Relaxed structures from a DFT study of cyclo[C(CH2)CCHCHCH] adsorbed on Al/Sc-terminated Al3Sc(111)

They can include metastable forms and reference structures, such as a clean host or a free molecule. Learned potentials proposed many of the starting structures, and made any amorphous part.

A slab (Al48C6H5Sc16), relaxed in rev-vdW-DF2 with the first 32 atoms held:
75
Lattice="11.5808 0 0 -5.7904 10.0292 0 0 0 25" pbc="T T F"
Sc 0 0 6
Al 2.895 0 6
Sc 5.79 0 6
Al 8.686 0 6
Al -1.448 2.507 6
Al 1.448 2.507 6
Al 4.343 2.507 6
Al 7.238 2.507 6
Sc -2.895 5.015 6
Al 0 5.015 6
Sc 2.895 5.015 6
Al 5.79 5.015 6
Al -4.343 7.522 6
Al -1.448 7.522 6
Al 1.448 7.522 6
Al 4.343 7.522 6
Al 1.448 0.836 8.364
Al 4.343 0.836 8.364
Al 7.238 0.836 8.364
Al 10.133 0.836 8.364
Sc 0 3.343 8.364
Al 2.895 3.343 8.364
Sc 5.79 3.343 8.364
Al 8.686 3.343 8.364
Al -1.448 5.85 8.364
Al 1.448 5.85 8.364
Al 4.343 5.85 8.364
Al 7.238 5.85 8.364
Sc -2.895 8.358 8.364
Al 0 8.358 8.364
Sc 2.895 8.358 8.364
Al 5.79 8.358 8.364
Sc 2.899 1.68 10.707
Al 5.778 1.707 10.739
Al 1.398 4.138 10.747
Al -1.424 4.155 10.737
Al 4.369 4.169 10.75
Al -2.891 6.691 10.709
Sc -0.015 6.674 10.717
Al 2.868 6.685 10.734
Al 1.437 9.171 10.748
Al 0.006 1.657 10.769
Sc 8.673 1.667 10.762
Al 7.197 4.17 10.75
Sc 5.777 6.695 10.774
Al -4.347 9.2 10.782
Al -1.481 9.176 10.754
Al 4.308 9.16 10.896
Sc 5.781 0.011 13.04
Sc -2.887 5.023 13.016
Sc 2.866 4.967 13.01
Al 2.989 0.012 13.136
Al -1.375 2.596 13.12
Al -4.192 7.534 13.084
Al 1.454 7.489 13.147
Al 8.601 0.076 13.184
Al 1.448 2.552 13.194
Al 7.167 2.582 13.165
Al -0.011 4.994 13.246
Al 5.762 4.989 13.23
Al -1.447 7.53 13.245
Al 4.354 2.524 13.278
Sc -5.714 10.013 13.29
Al 4.223 7.368 13.419
C 4.977 8.464 14.89
C 8.804 0.077 15.238
C 6.402 8.534 15.151
H 7.044 7.66 15.321
C 4.439 9.725 15.318
H 8.613 1.079 15.648
C -0.273 0.537 15.745
H 2.35 9.371 15.713
C -4.86 9.835 15.663
H 1.901 0.13 16.035
H -0.379 1.544 16.148

A slab (Al48C6H5Sc16), relaxed in rev-vdW-DF2 with the first 32 atoms held:
75
Lattice="11.5808 0 0 -5.7904 10.0292 0 0 0 25" pbc="T T F"
Sc 0 0 6
Al 2.895 0 6
Sc 5.79 0 6
Al 8.686 0 6
Al -1.448 2.507 6
Al 1.448 2.507 6
Al 4.343 2.507 6
Al 7.238 2.507 6
Sc -2.895 5.015 6
Al 0 5.015 6
Sc 2.895 5.015 6
Al 5.79 5.015 6
Al -4.343 7.522 6
Al -1.448 7.522 6
Al 1.448 7.522 6
Al 4.343 7.522 6
Al 1.448 0.836 8.364
Al 4.343 0.836 8.364
Al 7.238 0.836 8.364
Al 10.133 0.836 8.364
Sc 0 3.343 8.364
Al 2.895 3.343 8.364
Sc 5.79 3.343 8.364
Al 8.686 3.343 8.364
Al -1.448 5.85 8.364
Al 1.448 5.85 8.364
Al 4.343 5.85 8.364
Al 7.238 5.85 8.364
Sc -2.895 8.358 8.364
Al 0 8.358 8.364
Sc 2.895 8.358 8.364
Al 5.79 8.358 8.364
Sc 2.91 1.695 10.707
Al 5.792 1.683 10.717
Sc 8.694 1.672 10.718
Al 1.392 4.154 10.748
Al 4.348 4.173 10.74
Sc 0.008 6.683 10.704
Al 2.891 6.712 10.741
Al -1.472 9.182 10.745
Al 0.01 1.689 10.765
Al -1.448 4.179 10.773
Al 7.204 4.176 10.843
Al -2.882 6.67 10.794
Sc 5.795 6.693 10.808
Al -4.318 9.208 10.758
Al 1.49 9.172 10.756
Al 4.318 9.187 10.763
Sc 5.804 0.002 13.018
Sc 2.83 5.001 13.015
Al 7.207 2.426 13.086
Al -1.345 2.479 13.14
Al -4.236 7.637 13.136
Al -1.405 7.574 13.128
Sc 5.799 10.007 13.087
Al 2.944 0.046 13.17
Al 4.371 2.532 13.207
Al 0.027 4.962 13.183
Al 4.204 7.509 13.151
Al 1.445 2.486 13.264
Sc 8.699 4.985 13.285
Al 1.429 7.535 13.267
Al 2.891 10.009 13.282
Al 5.601 5.01 13.39
C 6.9 5.028 14.885
C 7.734 3.896 15.23
C 7.138 7.585 15.201
C 7.65 6.197 15.264
H 7.37 2.876 15.392
H 6.122 7.673 15.607
C 8.991 4.369 15.718
C -2.627 5.78 15.708
H -3.769 8.307 15.676
H -1.782 3.758 16.115
H -1.853 6.438 16.101

A slab (Al48C6H5Sc16), relaxed in rev-vdW-DF2 with the first 32 atoms held:
75
Lattice="11.5808 0 0 -5.7904 10.0292 0 0 0 25" pbc="T T F"
Sc 0 0 6
Al 2.895 0 6
Sc 5.79 0 6
Al 8.686 0 6
Al -1.448 2.507 6
Al 1.448 2.507 6
Al 4.343 2.507 6
Al 7.238 2.507 6
Sc -2.895 5.015 6
Al 0 5.015 6
Sc 2.895 5.015 6
Al 5.79 5.015 6
Al -4.343 7.522 6
Al -1.448 7.522 6
Al 1.448 7.522 6
Al 4.343 7.522 6
Al 1.448 0.836 8.364
Al 4.343 0.836 8.364
Al 7.238 0.836 8.364
Al 10.133 0.836 8.364
Sc 0 3.343 8.364
Al 2.895 3.343 8.364
Sc 5.79 3.343 8.364
Al 8.686 3.343 8.364
Al -1.448 5.85 8.364
Al 1.448 5.85 8.364
Al 4.343 5.85 8.364
Al 7.238 5.85 8.364
Sc -2.895 8.358 8.364
Al 0 8.358 8.364
Sc 2.895 8.358 8.364
Al 5.79 8.358 8.364
Sc 2.887 1.672 10.682
Sc 8.681 1.698 10.72
Al 7.237 4.173 10.712
Al -2.898 6.694 10.727
Sc -0.024 6.689 10.728
Al 2.865 6.693 10.749
Al 0 1.692 10.788
Al 5.783 1.712 10.764
Al -1.4 4.159 10.755
Al 1.437 4.176 10.801
Al 4.368 4.165 10.794
Sc 5.781 6.681 10.751
Al -4.329 9.166 10.82
Al -1.492 9.177 10.765
Al 1.474 9.181 10.776
Al 4.339 9.218 10.754
Sc 5.768 0 13.041
Sc -2.89 5.013 13.009
Sc 2.964 5.043 13.145
Al 4.174 7.687 13.071
Al 8.608 0.048 13.191
Al 1.451 2.546 13.229
Al 4.33 2.465 13.182
Al 7.196 2.55 13.241
Al -1.425 2.562 13.229
Al 5.802 4.964 13.183
Al -1.512 7.53 13.246
Al 1.414 7.548 13.237
Al -2.882 10.024 13.163
Sc 5.775 10.024 13.177
Al 0.004 5.003 13.266
Al 7.253 7.485 13.345
C 5.757 8.042 14.642
C 4.7 5.604 14.899
C 4.777 7.078 15.201
H 3.73 5.199 15.283
H 0.429 0.094 15.424
C 5.556 9.239 15.429
H 5.437 5.053 15.523
C 4.068 7.726 16.242
C 4.542 9.034 16.381
H 3.27 7.265 16.824
H 4.188 9.774 17.098

A slab (Al48C6H5Sc16), relaxed in rev-vdW-DF2 with the first 32 atoms held:
75
Lattice="11.5808 0 0 -5.7904 10.0292 0 0 0 25" pbc="T T F"
Sc 0 0 6
Al 2.895 0 6
Sc 5.79 0 6
Al 8.686 0 6
Al -1.448 2.507 6
Al 1.448 2.507 6
Al 4.343 2.507 6
Al 7.238 2.507 6
Sc -2.895 5.015 6
Al 0 5.015 6
Sc 2.895 5.015 6
Al 5.79 5.015 6
Al -4.343 7.522 6
Al -1.448 7.522 6
Al 1.448 7.522 6
Al 4.343 7.522 6
Al 1.448 0.836 8.364
Al 4.343 0.836 8.364
Al 7.238 0.836 8.364
Al 10.133 0.836 8.364
Sc 0 3.343 8.364
Al 2.895 3.343 8.364
Sc 5.79 3.343 8.364
Al 8.686 3.343 8.364
Al -1.448 5.85 8.364
Al 1.448 5.85 8.364
Al 4.343 5.85 8.364
Al 7.238 5.85 8.364
Sc -2.895 8.358 8.364
Al 0 8.358 8.364
Sc 2.895 8.358 8.364
Al 5.79 8.358 8.364
Al 0.015 1.704 10.734
Sc 2.903 1.693 10.742
Al 5.779 1.676 10.733
Al 4.34 4.175 10.731
Sc -0.004 6.697 10.713
Sc 5.793 6.686 10.732
Al -4.332 9.207 10.723
Al 1.462 9.176 10.735
Al 4.321 9.177 10.744
Sc 8.7 1.663 10.777
Al -1.462 4.184 10.795
Al 1.392 4.17 10.78
Al -2.897 6.695 10.758
Al 2.898 6.73 10.767
Al -1.505 9.165 10.762
Al 7.186 4.136 10.858
Sc -0.018 0.04 13.021
Sc 2.902 5.027 13.032
Sc -0.033 9.99 13.015
Al -4.309 7.685 13.087
Al 2.854 9.919 13.123
Al 1.442 2.536 13.239
Al 4.401 2.552 13.226
Al 0.01 5.037 13.212
Al 5.761 5.058 13.249
Sc 8.616 5.06 13.167
Al -1.477 7.558 13.234
Al 2.88 0.02 13.264
Al 7.179 2.364 13.31
Al -1.346 2.618 13.317
Al 1.453 7.519 13.27
Al 4.338 7.533 13.254
C 8.359 3.1 14.746
C 7.028 5.244 15.045
C 9.511 2.491 15.438
C 8.195 4.388 15.36
H 9.673 1.415 15.532
H 6.115 4.771 15.464
H 7.088 6.25 15.487
C -2.324 4.608 16.285
C -1.557 3.441 16.36
H -2.186 5.51 16.881
H -0.712 3.274 17.026

A slab (Al48C6H5Sc16), relaxed in rev-vdW-DF2 with the first 32 atoms held:
75
Lattice="11.5808 0 0 -5.7904 10.0292 0 0 0 25" pbc="T T F"
Sc 0 0 6
Al 2.895 0 6
Sc 5.79 0 6
Al 8.686 0 6
Al -1.448 2.507 6
Al 1.448 2.507 6
Al 4.343 2.507 6
Al 7.238 2.507 6
Sc -2.895 5.015 6
Al 0 5.015 6
Sc 2.895 5.015 6
Al 5.79 5.015 6
Al -4.343 7.522 6
Al -1.448 7.522 6
Al 1.448 7.522 6
Al 4.343 7.522 6
Al 1.448 0.836 8.364
Al 4.343 0.836 8.364
Al 7.238 0.836 8.364
Al 10.133 0.836 8.364
Sc 0 3.343 8.364
Al 2.895 3.343 8.364
Sc 5.79 3.343 8.364
Al 8.686 3.343 8.364
Al -1.448 5.85 8.364
Al 1.448 5.85 8.364
Al 4.343 5.85 8.364
Al 7.238 5.85 8.364
Sc -2.895 8.358 8.364
Al 0 8.358 8.364
Sc 2.895 8.358 8.364
Al 5.79 8.358 8.364
Sc 2.908 1.691 10.708
Al 5.788 1.678 10.714
Sc 8.694 1.672 10.721
Al 1.393 4.155 10.748
Al 4.349 4.172 10.741
Sc 0.011 6.684 10.698
Al 2.896 6.714 10.745
Al -1.476 9.176 10.747
Al 0.01 1.691 10.752
Al -1.447 4.181 10.768
Al 7.2 4.171 10.842
Al -2.882 6.672 10.807
Sc 5.8 6.693 10.819
Al -4.317 9.205 10.756
Al 1.488 9.174 10.755
Al 4.317 9.183 10.759
Sc 2.832 5.001 13.015
Sc 0.007 10.025 13.015
Al 7.207 2.416 13.091
Al -1.334 2.477 13.122
Al -1.401 7.557 13.131
Sc 5.791 10.02 13.066
Al 2.93 0.04 13.172
Al 4.368 2.525 13.2
Al 0.028 4.966 13.18
Al 4.215 7.514 13.169
Al -4.237 7.642 13.186
Al 1.445 2.49 13.261
Sc 8.698 4.956 13.275
Al 1.432 7.534 13.263
Al 2.886 10.007 13.275
Al 5.599 5.006 13.397
C 6.911 4.941 14.881
C 7.729 3.775 15.166
H 7.335 2.767 15.346
C 7.687 6.075 15.302
C 7.216 7.473 15.25
C 8.998 4.207 15.668
C -2.597 5.617 15.72
H 6.206 7.591 15.665
H -3.668 8.178 15.719
H -1.79 3.565 16.047
H -1.805 6.245 16.126
